Relaxed point defects in CdMg2Zn2Se5 (C2)

Each is one defect in a periodic cell, named by the atoms that it adds and removes. Nearby atoms may have rearranged, and its site needn't be the most stable one. Unless it was free, the lattice is the bulk crystal's, which may come from another functional.

One Se vacancy (Cd6Mg12Se29Zn12), relaxed in r2SCAN+rVV10:
59
Lattice="0.0289 8.7774 6.5711 -0.0289 8.7774 -6.5711 -12.9818 17.5547 -0.058" pbc="T T T"
Mg -9.051 20.433 -5.258
Mg -2.628 11.722 -5.189
Se -7.011 18.969 -4.801
Se -0.616 10.297 -4.464
Zn -5.161 14.738 -3.959
Zn -11.674 23.411 -3.971
Se -9.708 22.057 -3.362
Se -3.325 13.242 -3.241
Zn -7.741 17.617 -2.878
Zn -7.794 23.453 -2.686
Zn -1.28 8.761 -2.641
Zn -1.354 14.623 -2.632
Se -5.874 21.979 -2.15
Se -5.869 16.199 -2.124
Se -12.327 24.912 -2.136
Se -12.374 30.788 -2.144
Mg -4.042 11.513 -1.425
Mg -10.369 20.511 -1.421
Mg -10.329 26.34 -1.388
Mg -3.921 17.632 -1.245
Se -8.434 18.922 -0.875
Se -8.285 24.936 -0.812
Se -1.962 4.265 -0.708
Se -2.005 10.125 -0.727
Se -8.455 13.147 -0.726
Se -2.001 16.013 -0.713
Cd -12.975 17.576 -0.051
Cd -6.441 20.455 -0.069
Cd -0.024 11.719 -0.004
Cd -6.408 14.732 0.003
Cd -12.967 23.415 -0.045
Se -4.562 7.28 0.644
Se -4.51 13.008 0.634
Se -10.959 16.035 0.696
Se -10.914 21.899 0.665
Se -11.003 27.709 0.667
Se -4.551 18.907 0.938
Mg -8.989 17.587 1.245
Mg -8.99 23.542 1.211
Mg -2.623 14.62 1.339
Mg -2.631 8.765 1.375
Se -7.043 22.032 2.01
Se -0.619 7.344 2.11
Se -0.601 13.225 2.094
Se -7.009 16.217 2.122
Zn -5.226 11.678 2.589
Zn -11.681 20.542 2.57
Zn -11.677 26.339 2.595
Zn -5.203 17.701 3.092
Se -9.718 19.137 3.201
Se -9.697 25.001 3.202
Se -3.252 10.354 3.32
Se -3.208 16.194 3.296
Zn -8.152 20.85 3.743
Zn -1.286 11.704 3.907
Se -12.337 27.846 4.422
Mg -3.843 14.623 5.232
Mg -10.373 23.485 5.164
Cd -6.086 17.918 5.749
